Relaxed surfaces of OsIr2Te8 (P-1)

Miller indices refer to the conventional cell with roughly a = 6.5 Å, b = 6.5 Å, c = 6.5 Å, alpha = 90.9°, beta = 90.9°, gamma = 90.9°. A slab's termination, or an adsorbate's site, needn't be the most stable one. Unless it was free, the lattice is the bulk crystal's, which may come from another functional.

A (001) slab (4 Ir, 2 Os and 16 Te atoms), relaxed in r2SCAN+rVV10 with the first 11 atoms held:
22
Lattice="6.4482 0 0 -0.0149 6.4378 0 0 0 25.7581" pbc="T T F"
Te 2.401 3.999 10.425
Te 5.623 5.599 10.393
Ir -0.002 3.197 11.247
Ir 3.215 6.416 11.247
Te 0.822 0.795 12.1
Te 4.043 2.396 12.069
Te 0.818 4.013 13.687
Te 4.04 5.609 13.658
Os -0.006 6.405 14.481
Te 2.41 0.764 15.304
Te 5.632 2.36 15.274
Te 4.18 5.795 7.063
Te 1.021 4.089 7.281
Os -0.004 6.335 8.174
Te 2.46 0.791 8.745
Te 5.726 2.39 8.73
Te 5.676 5.589 16.941
Te 2.45 4.016 17.17
Ir 3.258 0.033 17.634
Ir 0.05 3.135 17.598
Te 0.952 0.848 18.571
Te 4.217 2.276 18.595

A (100) slab (4 Ir, 2 Os and 16 Te atoms), relaxed in r2SCAN+rVV10 with the first 11 atoms held:
22
Lattice="6.4378 0 0 -0.0216 6.4676 0 0 0 25.6926" pbc="T T F"
Te 2.369 4.032 10.416
Te 5.586 5.619 10.417
Ir 3.204 0.006 11.235
Os 6.412 3.239 11.235
Te 0.8 0.86 12.053
Te 4.018 2.447 12.054
Te 0.765 4.064 13.638
Te 3.978 5.653 13.641
Ir 6.415 0.008 14.459
Te 2.394 0.831 15.277
Te 5.607 2.42 15.28
Te 4.247 5.709 7.128
Te 1.01 4.146 7.23
Ir 0.068 6.394 8.212
Te 2.529 0.802 8.738
Te 5.771 2.413 8.758
Te 5.64 5.634 16.94
Te 2.396 4.111 17.294
Ir 3.243 0.093 17.587
Os 0.02 3.187 17.552
Te 0.93 0.907 18.501
Te 4.216 2.324 18.557

A (010) slab (4 Ir, 2 Os and 16 Te atoms), relaxed in r2SCAN+rVV10 with the first 11 atoms held:
22
Lattice="6.4482 0 0 -0.0056 6.4677 0 0 0 25.6802" pbc="T T F"
Te 5.617 0.872 10.413
Te 4.028 4.076 10.434
Ir 3.209 0.021 11.233
Os 6.431 3.255 11.233
Te 2.384 2.435 12.032
Te 0.796 5.638 12.052
Te 5.606 2.47 13.628
Te 4.017 5.675 13.653
Ir 6.426 0.032 14.451
Te 2.381 0.857 15.25
Te 0.792 4.062 15.275
Te 5.746 2.186 7.083
Te 4.136 5.399 7.319
Ir 6.377 6.394 8.216
Te 2.412 0.704 8.735
Te 0.809 3.938 8.743
Te 5.608 0.844 16.933
Te 4.059 4.088 17.181
Ir 3.147 0.004 17.545
Os 0.037 3.274 17.577
Te 2.284 2.299 18.498
Te 0.86 5.562 18.505

A (1-11) slab (6 Ir, 3 Os and 24 Te atoms), relaxed in r2SCAN+rVV10 with the first 14 atoms held:
33
Lattice="9.1012 0 0 4.532 7.9031 0 0 0 25.5803" pbc="T T F"
Te 6.813 0.04 10.923
Te 3.392 1.962 10.896
Te 7.975 5.966 10.925
Te 11.381 5.281 11.85
Te 5.651 7.258 11.847
Te 5.702 3.359 11.877
Te 9.111 2.674 12.797
Ir 2.275 1.35 13.252
Ir 6.826 1.35 13.252
Os 4.541 5.301 13.252
Te 4.54 0.025 13.708
Te 12.482 7.244 14.628
Te 3.431 3.345 14.658
Te 6.802 5.322 14.655
Te 3.173 2.992 7.32
Te 2.683 0.19 7.663
Te 5.782 2.026 8.182
Te 9.85 5.699 8.239
Te 4.649 5.372 8.965
Os 4.585 0.026 9.488
Ir 2.333 4 9.577
Ir 6.77 3.974 9.641
Te 9.117 2.648 9.925
Te 1.176 0.781 15.624
Te 6.768 2.613 15.574
Te 10.29 4.549 15.778
Te 9.074 7.871 16.591
Ir 11.359 6.652 16.836
Os 8.935 2.664 16.91
Ir 6.808 6.615 16.861
Te 4.55 6.085 18.028
Te 7.766 4.596 18.329
Te 7.867 0.739 18.368

A (-111) slab (6 Ir, 3 Os and 24 Te atoms), relaxed in r2SCAN+rVV10 with the first 14 atoms held:
33
Lattice="9.1012 0 0 4.5467 7.9252 0 0 0 25.5393" pbc="T T F"
Te 9.095 1.302 10.905
Te 5.713 3.333 10.872
Te 10.22 7.25 10.912
Te 9.122 3.97 11.826
Te 3.443 5.948 11.819
Te 3.403 1.94 11.859
Te 6.849 6.588 12.775
Ir 2.286 3.954 13.227
Ir 6.837 3.954 13.227
Os 9.11 7.917 13.227
Te 6.825 1.32 13.678
Te 1.13 1.961 14.634
Te 4.552 3.938 14.627
Te 10.271 5.969 14.595
Te 5.09 3.958 7.319
Te 7.72 3.065 7.739
Te 4.502 1.216 8.134
Te 12.889 7.429 8.227
Te 11.251 3.877 9.025
Ir 6.825 1.301 9.53
Os 4.448 5.227 9.513
Ir 2.317 1.353 9.623
Te 6.806 6.558 9.88
Te 3.542 0.695 15.536
Te 7.92 4.557 15.585
Te 4.612 6.534 15.655
Te 6.944 1.29 16.575
Os 9.178 2.59 16.845
Ir 11.38 6.607 16.789
Ir 6.92 6.678 16.83
Te 10.708 4.358 17.979
Te 1.368 0.775 18.257
Te 9.128 6.736 18.294

A (211) slab (16 Ir, 8 Os and 64 Te atoms), relaxed in r2SCAN+rVV10:
88
Lattice="11.1668 0 0 0.0454 18.2815 0 0 0 24.9013" pbc="T T F"
Te 7.935 1.287 7.557
Te 7.851 10.342 7.62
Te 10.095 3.198 7.834
Te 10.012 12.329 7.763
Te 4.71 18.161 7.916
Te 9.891 15.869 8.334
Te 9.726 6.695 8.368
Te 4.455 9.083 8.381
Te 6.903 4.588 8.471
Te 1.257 7.177 8.518
Te 6.957 13.715 8.459
Te 1.545 16.226 8.504
Os 5.834 2.201 8.661
Os 5.761 11.353 8.708
Ir 5.61 6.794 8.849
Te 0.746 10.413 8.793
Ir 5.671 15.917 8.847
Te 3.275 2.972 8.875
Ir 2.348 0.415 8.971
Te 3.396 12.505 9.04
Te 11.095 1.066 9.463
Ir 9.258 4.571 9.907
Ir 9.33 13.702 9.867
Te 4.09 5.558 10.45
Te 7.013 8.007 10.497
Te 7.072 17.186 10.479
Te 4.22 14.782 10.59
Os 1.861 6.786 11.038
Te 3.263 9.085 11.027
Ir 1.86 11.403 11.038
Te 0.477 4.537 11.06
Te 8.891 11.446 11.144
Te 0.523 13.691 11.062
Os 1.915 15.914 11.148
Ir 1.739 2.186 11.16
Te 5.976 2.282 11.18
Te 6.055 11.422 11.211
Te 8.792 2.349 11.282
Te 3.247 18.189 11.267
Te 10.739 7.974 11.654
Te 8.021 14.895 11.85
Te 7.971 5.743 11.891
Te 10.776 17.074 11.864
Ir 5.669 18.244 12.437
Ir 5.585 9.107 12.465
Te 3.239 3.327 13.01
Te 0.478 10.277 13.037
Te 3.234 12.456 13.051
Te 0.47 1.095 13.248
Te 2.417 6.72 13.619
Te 8.008 9.162 13.634
Te 5.233 6.788 13.722
Ir 9.47 6.884 13.741
Te 5.199 15.929 13.691
Te 10.732 4.533 13.842
Os 9.34 11.437 13.753
Te 10.731 13.66 13.839
Te 2.363 15.906 13.758
Os 9.348 2.283 13.864
Ir 9.394 15.948 13.863
Te 7.992 18.266 13.875
Te 7.035 12.569 14.311
Te 4.196 1.063 14.404
Te 4.182 10.165 14.423
Te 7.119 3.512 14.451
Ir 1.951 4.499 14.994
Ir 1.924 13.649 15.035
Te 0.114 8.004 15.438
Ir 8.861 8.654 15.931
Te 7.858 14.846 15.861
Te 7.934 6.097 16.026
Ir 5.599 2.276 16.052
Ir 5.584 11.434 16.055
Te 10.508 16.938 16.108
Os 5.375 6.869 16.24
Os 5.494 15.998 16.193
Te 9.953 1.893 16.383
Te 4.306 4.481 16.43
Te 9.71 11.125 16.398
Te 4.297 13.637 16.443
Te 1.483 2.374 16.533
Te 6.799 18.268 16.52
Te 1.363 11.483 16.567
Te 6.545 9.19 16.985
Te 1.114 5.872 17.068
Te 1.243 15.022 17.139
Te 3.274 7.783 17.344
Te 3.403 17.009 17.281

A (11-1) slab (6 Ir, 3 Os and 24 Te atoms), relaxed in r2SCAN+rVV10 with the first 14 atoms held:
33
Lattice="9.1104 0 0 4.5698 7.9119 0 0 0 25.5621" pbc="T T F"
Te 3.347 1.936 10.923
Te 7.958 5.909 10.892
Te 11.386 7.904 10.915
Te 5.708 3.295 11.833
Te 11.349 5.238 11.84
Te 5.666 7.233 11.864
Te 9.101 2.62 12.784
Os 2.239 1.291 13.24
Ir 6.794 1.291 13.24
Ir 4.524 5.247 13.24
Te 9.058 7.873 13.695
Te 3.382 3.261 14.616
Te 6.81 5.256 14.64
Te 12.451 7.199 14.647
Te 3.078 2.811 7.324
Te 2.597 0.082 7.75
Te 5.768 1.977 8.159
Te 9.957 5.741 8.179
Te 4.634 5.341 8.989
Ir 2.331 3.972 9.558
Os 6.721 3.951 9.629
Ir 9.109 7.9 9.559
Te 9.09 2.645 9.904
Te 1.129 0.673 15.543
Te 6.649 2.551 15.551
Te 10.659 4.302 16.441
Te 9.076 7.74 16.544
Ir 8.896 2.569 16.83
Ir 6.787 6.557 16.822
Os 11.393 6.665 16.885
Te 4.591 6.148 18.16
Te 7.692 4.526 18.274
Te 7.815 0.743 18.363

A (01-1) slab (12 Ir, 6 Os and 48 Te atoms), relaxed in r2SCAN+rVV10:
66
Lattice="6.4482 0 0 0.0186 18.2207 0 0 0 28.1333" pbc="T T F"
Te 5.515 1.084 7.206
Te 0.915 17.028 7.226
Ir 3.274 18.039 7.585
Te 0.534 4.58 8.123
Te 4.488 6.185 8.052
Te 0.725 13.604 8.302
Te 4.162 15.748 8.268
Te 2.316 10.254 9.176
Te 2.308 1.242 9.394
Os 6.367 2.354 9.434
Te 4.053 12.416 9.544
Ir 0.028 15.908 9.508
Te 4.016 3.465 9.551
Os 0.108 11.466 9.611
Ir 6.429 6.745 9.66
Te 2.433 6.774 10.408
Te 5.593 9.098 10.503
Te 5.636 0.034 10.59
Te 2.458 15.876 10.566
Te 0.79 3.414 11.727
Ir 3.205 4.613 11.765
Te 0.824 12.509 11.78
Ir 3.232 13.66 11.776
Te 5.633 14.856 11.81
Te 5.63 5.752 11.857
Te 0.78 0.013 12.904
Te 4.02 2.305 12.934
Te 0.779 9.089 12.866
Te 4.052 11.363 12.929
Te 2.396 5.726 14.035
Te 2.401 14.834 14.032
Ir 6.426 2.333 14.064
Os 6.44 6.864 14.067
Te 4.036 8.003 14.099
Ir 6.454 11.396 14.069
Os 6.449 15.975 14.067
Te 4.049 17.116 14.102
Te 2.379 2.366 15.204
Te 2.412 11.424 15.2
Te 5.651 13.716 15.229
Te 5.653 4.64 15.267
Te 0.802 7.977 16.276
Te 0.817 17.093 16.323
Ir 3.2 0.069 16.357
Te 5.608 1.22 16.353
Ir 3.226 9.116 16.368
Te 5.641 10.315 16.406
Te 0.796 13.695 17.543
Te 0.838 4.631 17.631
Te 3.992 16.073 17.568
Te 3.998 6.955 17.725
Os 6.323 2.263 18.522
Ir 6.451 6.984 18.473
Te 2.379 1.313 18.589
Te 2.415 10.264 18.583
Ir 6.422 16.042 18.626
Os 0.065 11.375 18.699
Te 4.123 12.487 18.74
Te 4.116 3.475 18.957
Te 5.707 0.125 19.831
Te 2.288 16.202 19.866
Te 5.898 9.149 20.01
Te 1.943 7.544 20.081
Ir 3.176 13.91 20.549
Te 0.916 12.645 20.927
Te 5.535 14.922 20.907

A (1-20) slab (16 Ir, 8 Os and 64 Te atoms), relaxed in r2SCAN+rVV10:
88
Lattice="12.9353 0 0 0.0103 14.4006 0 0 0 25.9106" pbc="T T F"
Te 10.069 10.457 6.971
Te 2.079 10.804 7.596
Ir 12.501 11.273 7.604
Te 2.241 0.414 7.961
Te 8.646 0.33 8.114
Te 7.101 3.93 8.144
Te 0.523 3.81 8.228
Te 7.328 7.634 8.203
Te 0.92 7.439 8.299
Ir 12.898 1.273 8.849
Ir 6.425 1.475 8.796
Te 3.93 2.563 8.827
Te 10.604 6.141 8.823
Te 4.085 6.261 8.846
Os 9.75 8.615 8.757
Os 3.162 8.739 8.803
Te 10.466 2.374 8.903
Te 5.604 9.834 8.958
Te 11.845 13.278 9.052
Te 5.202 13.615 9.168
Te 12.138 9.473 9.253
Ir 6.476 5.78 9.995
Ir 0.015 5.689 10.106
Te 2.446 5.317 11.028
Te 8.902 5.316 10.959
Te 7.188 12.606 11
Te 7.347 1.808 11.118
Te 8.852 9.101 11.062
Te 0.872 1.719 11.162
Te 2.447 8.976 11.193
Te 0.783 12.517 11.159
Os 3.26 2.821 11.387
Os 9.721 2.871 11.443
Ir 6.45 10.114 11.509
Ir 0.033 10.014 11.658
Te 4.101 0.341 11.815
Te 5.622 3.979 11.762
Te 5.677 7.589 11.801
Te 10.558 0.366 11.895
Te 12.11 3.912 11.879
Te 12.15 7.467 11.974
Te 4.017 11.184 11.973
Te 10.53 11.151 11.969
Ir 6.506 0.011 12.9
Ir 0.02 14.351 13.011
Te 2.509 3.178 13.937
Te 8.932 3.211 13.941
Te 7.312 6.895 13.937
Te 7.351 10.45 14.031
Te 8.904 13.996 14.015
Te 0.85 6.773 14.109
Te 0.905 10.383 14.149
Te 2.425 14.021 14.096
Ir 6.494 4.348 14.252
Ir 0.076 4.248 14.401
Os 3.267 11.541 14.523
Os 9.741 11.491 14.468
Te 4.08 5.386 14.718
Te 5.655 12.643 14.749
Te 5.744 1.845 14.752
Te 10.609 5.261 14.849
Te 12.115 12.554 14.793
Te 12.274 1.756 14.91
Te 4.08 9.045 14.882
Te 10.56 9.046 14.951
Ir 6.512 8.673 15.804
Ir 0.051 8.582 15.916
Te 1.325 0.747 16.743
Te 7.324 4.889 16.658
Te 7.617 1.084 16.858
Te 0.922 4.528 16.953
Te 8.996 11.988 17.008
Os 3.365 5.623 17.108
Te 2.442 8.101 17.065
Te 8.858 8.221 17.088
Te 2.596 11.799 17.084
Ir 0.101 12.887 17.115
Ir 6.563 13.089 17.062
Os 9.712 5.747 17.154
Te 5.607 6.923 17.612
Te 12.134 6.728 17.707
Te 6.003 10.552 17.682
Te 12.36 10.432 17.767
Te 10.816 14.032 17.797
Te 4.285 13.948 17.949
Ir 6.961 3.089 18.306
Te 4.447 3.558 18.315
Te 9.393 3.906 18.94

A (20-1) slab (16 Ir, 8 Os and 64 Te atoms), relaxed in r2SCAN+rVV10:
88
Lattice="12.8756 0 0 -0.058 14.4583 0 0 0 25.9178" pbc="T T F"
Te 2.651 1.69 6.696
Te 10.802 2.166 7.492
Os 0.398 2.684 7.544
Te 10.632 6.297 7.961
Te 5.814 9.737 8.136
Te 5.531 13.482 8.155
Te 4.336 6.031 8.281
Te 12.674 9.659 8.257
Te 11.975 13.287 8.325
Ir 3.171 0.081 8.744
Ir 9.759 0.085 8.798
Ir 6.505 7.306 8.802
Te 8.97 8.422 8.833
Te 7.314 1.201 8.936
Ir 0.034 7.072 8.883
Te 2.467 8.17 8.919
Te 8.775 12.076 8.859
Te 1.018 4.658 9.011
Te 2.349 12.061 8.983
Te 7.772 5.024 9.115
Te 0.803 0.957 9.258
Os 6.371 11.575 9.933
Os -0.04 11.539 10.135
Te 5.778 3.994 10.974
Te 10.422 11.181 11.042
Te 4.079 0.348 11.144
Te 5.568 7.583 11.147
Te 4.016 11.194 11.07
Te 10.488 0.358 11.206
Te 12.124 3.932 11.211
Te 12.026 7.514 11.216
Ir 9.626 8.649 11.401
Ir 6.467 1.48 11.475
Ir 3.168 8.675 11.465
Ir 12.856 1.419 11.683
Te 7.228 9.817 11.721
Te 7.168 13.396 11.742
Te 8.798 6.109 11.8
Te 2.446 2.504 11.941
Te 2.342 6.136 11.904
Te 0.781 9.766 11.91
Te 8.896 2.543 11.953
Te 0.715 13.322 11.968
Os 6.404 5.8 12.885
Os -0.017 5.75 13.033
Te 5.613 12.687 13.949
Te 5.605 1.784 14.008
Te 4.044 5.414 14.014
Te 3.94 9.047 13.977
Te 10.366 9.007 13.965
Te 10.464 5.441 14.117
Te 12.034 1.733 14.197
Ir 6.406 10.131 14.235
Te 12.036 12.612 14.175
Ir 12.795 10.07 14.442
Ir 3.219 2.875 14.453
Ir 9.636 2.901 14.517
Te 7.236 4.037 14.702
Te 7.138 7.618 14.707
Te 8.774 11.192 14.712
Te 2.37 0.357 14.848
Te 0.819 3.967 14.771
Te 2.307 11.202 14.774
Te 8.84 0.369 14.876
Te 0.608 7.556 14.944
Os 6.426 0.011 15.782
Os -0.042 14.433 15.985
Te 5.584 10.593 16.66
Te 11.49 6.526 16.803
Te 5.368 6.892 16.907
Te 3.979 13.948 16.934
Te 3.92 3.38 16.999
Ir 6.353 4.478 17.035
Te 11.949 10.349 16.982
Te 10.292 3.128 17.084
Ir 12.758 4.244 17.115
Ir 9.503 11.466 17.12
Te 10.429 13.933 17.059
Ir 3.216 11.47 17.174
Te 2.051 5.519 17.637
Te 7.229 12.722 17.593
Te 6.588 1.891 17.661
Te 0.573 1.813 17.781
Te 0.798 12.526 17.763
Te 8.631 5.254 17.957
Os 5.989 8.866 18.374
Te 8.46 9.384 18.425
Te 3.736 9.86 19.221

A (-121) slab (8 Ir, 4 Os and 32 Te atoms), relaxed in r2SCAN+rVV10 with the first 13 atoms held:
44
Lattice="9.1368 0 0 0.0532 11.1743 0 0 0 24.8785" pbc="T T F"
Te 3.482 7.914 11.103
Te 1.232 10.721 11.083
Ir 4.595 5.587 11.766
Te 7.958 0.453 12.449
Te 5.709 3.26 12.429
Te 2.317 2.315 13.065
Te 2.29 5.129 13.097
Te 0.04 7.933 13.073
Ir 2.331 9.309 13.081
Os 6.899 9.309 13.081
Te 4.622 10.685 13.088
Te 8.036 4.183 13.732
Te 5.787 6.99 13.712
Te 4.381 6.527 7.279
Te 8.759 7.397 7.267
Te 2.217 9.74 7.678
Te 9.051 4.258 7.779
Te 1.605 1.29 7.946
Os 6.73 5.631 7.9
Ir 1.998 5.8 8.119
Te 7.988 0.328 8.38
Te 5.739 3.251 8.407
Ir 0.103 9.21 9.26
Te 3.352 4.174 9.761
Te 1.035 6.979 10.165
Te 4.513 0.491 10.36
Os 2.183 1.882 10.419
Ir 6.869 1.852 10.406
Te 6.783 6.091 10.36
Te 6.863 8.902 10.425
Te 9.069 3.254 10.464
Ir 0.017 1.879 14.366
Te 3.341 7.863 15.05
Te 1.312 10.792 15.108
Os 2.297 5.497 15.606
Ir 6.909 5.633 15.553
Te 7.033 9.807 15.689
Te 0.066 6.837 15.779
Te 7.201 1.388 16.095
Te 3.758 0.357 16.282
Te 1.194 3.254 16.364
Te 4.619 4.627 16.397
Ir 4.763 9.171 16.662
Te 5.791 6.984 17.605

A (10-1) slab (12 Ir, 6 Os and 48 Te atoms), relaxed in r2SCAN+rVV10:
66
Lattice="6.4378 0 0 -0.0729 18.2735 0 0 0 28.1207" pbc="T T F"
Te 0.944 1.126 7.216
Te 5.512 17.113 7.209
Ir 3.155 18.169 7.559
Te 1.732 6.217 7.904
Te 5.843 4.561 8.149
Te 5.678 13.614 8.341
Te 2.296 15.883 8.272
Te 4.09 10.292 9.18
Os -0.026 15.904 9.447
Te 4.117 1.203 9.482
Ir 0.084 2.335 9.473
Te 2.468 3.482 9.521
Te 2.372 12.483 9.479
Os 6.408 6.793 9.696
Ir 6.35 11.452 9.654
Te 3.995 6.799 10.434
Te 0.827 9.087 10.521
Te 3.989 15.909 10.558
Te 0.729 18.255 10.567
Te 0.787 14.849 11.729
Te 5.618 3.4 11.801
Ir 3.208 4.613 11.777
Te 0.78 5.752 11.831
Te 5.575 12.511 11.815
Ir 3.183 13.67 11.751
Te 2.39 2.267 12.926
Te 5.659 9.105 12.914
Te 2.364 11.365 12.915
Te 5.592 18.256 12.893
Te 3.955 14.805 14.028
Ir -0.051 15.957 14.013
Os -0.004 2.264 14.06
Te 4.004 5.682 14.071
Ir 6.408 6.843 14.108
Te 2.402 7.996 14.093
Os -0.041 11.4 14.06
Te 2.353 17.119 14.05
Te 4.039 2.26 15.195
Te 0.765 4.545 15.228
Te 3.992 11.436 15.206
Te 0.697 13.695 15.207
Te 0.812 1.127 16.32
Te 0.782 10.29 16.306
Te 5.577 17.048 16.289
Ir 3.149 18.188 16.343
Te 5.57 7.952 16.391
Ir 3.174 9.131 16.37
Te 5.628 4.546 17.553
Te 2.368 6.892 17.563
Te 5.53 13.713 17.6
Te 2.362 16.002 17.687
Os -0.052 16.008 18.425
Ir 0.007 11.349 18.467
Te 3.962 1.045 18.6
Ir 6.345 2.192 18.648
Te 2.312 3.324 18.639
Te 3.985 10.318 18.642
Os 6.383 6.897 18.674
Te 2.267 12.509 18.941
Te 4.061 6.918 19.848
Te 0.679 9.187 19.78
Te 0.514 18.239 19.972
Te 4.625 16.584 20.217
Ir 3.201 4.631 20.561
Te 5.486 3.401 20.905
Te 0.845 5.688 20.912

A (01-2) slab (16 Ir, 8 Os and 64 Te atoms), relaxed in r2SCAN+rVV10:
88
Lattice="12.8963 0 0 0.0241 14.3895 0 0 0 25.9544" pbc="T T F"
Te 9.996 10.593 6.948
Te 2.097 10.924 7.644
Ir 12.455 11.295 7.588
Te 2.241 0.476 7.878
Te 8.591 0.293 7.981
Te 6.933 3.986 8.087
Te 0.12 3.836 8.231
Te 7.278 7.697 8.184
Te 0.858 7.484 8.312
Os 6.516 1.516 8.738
Ir 9.706 8.727 8.748
Os 0.029 1.231 8.845
Te 3.962 2.59 8.819
Ir 3.115 8.766 8.819
Te 10.492 2.369 8.888
Te 4.051 6.296 8.863
Te 10.482 6.244 8.958
Te 5.564 9.875 8.975
Te 11.822 13.298 9.076
Te 5.212 13.687 9.156
Te 12.078 9.552 9.281
Ir 6.448 5.821 9.99
Ir 12.877 5.737 10.142
Te 2.417 5.356 11.033
Te 7.162 12.609 11.002
Te 7.29 1.821 11.093
Te 8.834 5.383 11.051
Te 8.77 9.047 11.142
Te 0.828 1.708 11.16
Te 2.358 9.006 11.236
Te 0.759 12.522 11.189
Ir 3.241 2.839 11.382
Ir 9.695 2.891 11.451
Os 6.414 10.152 11.516
Os 12.895 10.045 11.687
Te 4.06 0.31 11.792
Te 5.626 4.024 11.787
Te 5.625 7.631 11.812
Te 10.499 0.359 11.904
Te 12.089 3.95 11.938
Te 12.092 7.514 12.011
Te 10.465 11.123 11.993
Te 3.991 11.165 12.009
Ir 6.447 0.043 12.909
Ir 12.896 14.371 13.046
Te 2.455 3.249 13.945
Te 7.251 6.901 13.943
Te 8.878 3.291 13.961
Te 7.254 10.464 14.016
Te 0.821 6.783 14.142
Te 8.843 14.055 14.05
Te 0.82 10.39 14.167
Te 2.387 14.104 14.162
Os 6.447 4.369 14.267
Os 0.032 4.263 14.438
Ir 9.648 11.524 14.503
Ir 3.205 11.576 14.572
Te 4.088 5.408 14.718
Te 5.688 1.892 14.765
Te 10.572 5.367 14.812
Te 5.619 12.707 14.795
Te 10.508 9.031 14.904
Te 4.03 9.059 14.922
Te 12.053 12.593 14.862
Te 12.18 1.805 14.953
Ir 6.466 8.677 15.812
Ir 12.895 8.593 15.964
Te 7.265 4.862 16.673
Te 1.234 0.727 16.798
Te 7.52 1.116 16.878
Te 0.882 4.539 16.979
Te 8.86 8.17 16.997
Ir 3.331 5.648 17.135
Te 2.395 8.119 17.091
Te 2.484 11.824 17.135
Te 8.85 12.045 17.067
Os 6.417 13.183 17.11
Ir 9.637 5.687 17.206
Os 12.826 12.898 17.216
Te 5.589 6.931 17.642
Te 6.327 10.578 17.724
Te 12.064 6.717 17.77
Te 12.409 10.428 17.868
Te 10.752 14.121 17.973
Te 4.205 13.938 18.076
Te 4.35 3.49 18.31
Ir 6.888 3.119 18.366
Te 9.347 3.821 19.007

A (101) slab (12 Ir, 6 Os and 48 Te atoms), relaxed in r2SCAN+rVV10:
66
Lattice="9.1289 0 0 0.0094 12.8756 0 0 0 28.0855" pbc="T T F"
Te 7.232 8.319 7.464
Te 0.287 12.193 7.714
Ir 4.755 9.034 7.863
Te 4.521 6.343 8.105
Te 4.692 11.828 8.131
Te 2.211 8.824 8.275
Te 2.842 2.262 8.383
Te 6.176 2.183 8.454
Te 7.94 4.207 9.361
Os 6.986 12.845 9.459
Ir 2.219 12.857 9.52
Ir 2.262 6.516 9.566
Os 6.834 6.676 9.615
Te 7.932 10.454 9.573
Te 5.582 8.895 10.226
Te 2.314 4.046 10.512
Te 0.004 0.894 10.586
Te 9.12 7.302 10.618
Te 2.285 10.463 10.576
Te 3.442 0.783 11.732
Ir 0.006 3.276 11.683
Te 5.807 12.147 11.695
Te 5.746 5.612 11.751
Te 3.358 7.176 11.761
Ir 0.094 9.709 11.787
Te 6.846 2.424 12.766
Te 0.043 5.662 12.937
Te 0.072 12.121 12.95
Te 6.992 8.92 13.03
Os 2.317 0.046 14.043
Ir 6.881 0.046 14.043
Te 1.139 2.436 13.998
Te 3.419 4.074 14.001
Os 2.321 6.483 14.043
Ir 6.886 6.483 14.043
Te 1.223 8.893 14.084
Te 3.504 10.531 14.087
Te 4.571 0.846 15.136
Te 6.779 4.046 15.056
Te 4.6 7.304 15.148
Te 6.926 10.542 15.32
Ir 4.548 3.257 16.299
Te 1.285 5.791 16.324
Te 8.026 7.354 16.334
Te 7.965 0.82 16.391
Ir 4.637 9.691 16.403
Te 1.201 12.183 16.354
Te 2.358 2.504 17.51
Te 4.652 5.664 17.468
Te 4.639 12.072 17.499
Te 2.329 8.921 17.574
Te 8.19 4.072 17.86
Te 5.84 2.512 18.513
Os 6.938 6.291 18.47
Ir 2.381 6.451 18.519
Ir 2.424 0.109 18.565
Os 6.785 0.122 18.627
Te 5.832 8.759 18.725
Te 7.595 10.784 19.631
Te 1.8 10.705 19.703
Te 2.432 4.143 19.811
Te 9.08 1.139 19.955
Te 0.122 6.624 19.981
Ir 9.017 3.933 20.223
Te 4.356 0.773 20.372
Te 6.54 4.648 20.622

A (131) slab (12 Ir, 6 Os and 48 Te atoms), relaxed in r2SCAN+rVV10 with the first 24 atoms held:
66
Lattice="9.1289 0 0 -4.5184 15.1651 0 0 0 27.7076" pbc="T T F"
Te 2.301 3.463 11.562
Te 2.291 0.678 12.019
Te 5.72 1.736 12.544
Te 1.198 9.311 12.513
Te 0.024 13.07 12.487
Ir 0.021 4.138 12.76
Os -2.239 11.721 12.76
Ir 2.326 11.721 12.76
Te 3.45 6.541 12.977
Te 4.628 10.372 13.033
Te 3.454 14.131 13.008
Te -2.25 7.599 13.501
Te 6.869 4.814 13.959
Te -0.008 2.041 14.427
Te 1.169 5.872 14.483
Te -3.353 13.447 14.452
Ir 2.294 0.692 14.7
Os 6.858 0.692 14.7
Ir 4.599 8.275 14.7
Te 3.421 3.103 14.947
Te -1.1 10.677 14.916
Te 0.077 14.508 14.973
Te 2.329 11.736 15.44
Te 2.318 8.95 15.898
Te 7.666 1.529 7.433
Te 1.324 1.399 7.707
Te -0.081 4.717 8.549
Te 4.513 2.036 8.947
Ir 2.158 3.433 9.021
Os 6.877 3.398 9.011
Te -1.187 13.824 9.023
Te 3.202 5.84 9.122
Te 2.461 11.804 10.106
Te 2.476 14.574 10.064
Te 5.748 5.343 10.233
Te -3.157 12.424 10.322
Te 4.55 8.853 10.536
Ir 4.589 0.026 10.864
Os 2.341 7.535 10.947
Te 8.005 2.46 11.044
Te 0.003 6.253 11.002
Ir 6.808 7.582 10.965
Te -1.153 9.943 11.037
Te 4.631 6.145 16.302
Te 5.761 2.414 16.413
Te 5.74 9.963 16.43
Ir 6.929 4.84 16.593
Ir 0.009 12.408 16.593
Os 2.347 4.791 16.686
Te 0.055 3.549 16.89
Te -1.047 7.236 16.853
Te 3.366 14.781 16.951
Te 2.144 0.629 17.387
Te -2.383 12.974 17.537
Os -2.137 8.934 18.315
Ir -0.149 1.52 18.373
Ir 2.343 9.033 18.385
Te 0.064 10.361 18.449
Te 1.531 6.599 18.542
Te 1.214 13.901 18.462
Ir 4.111 5.784 18.732
Te 3.244 3.396 18.903
Te 6.562 4.995 19.24
Te 4.68 8.259 19.384
Te 6.907 2.198 19.909
Te 0.685 2.997 20.344
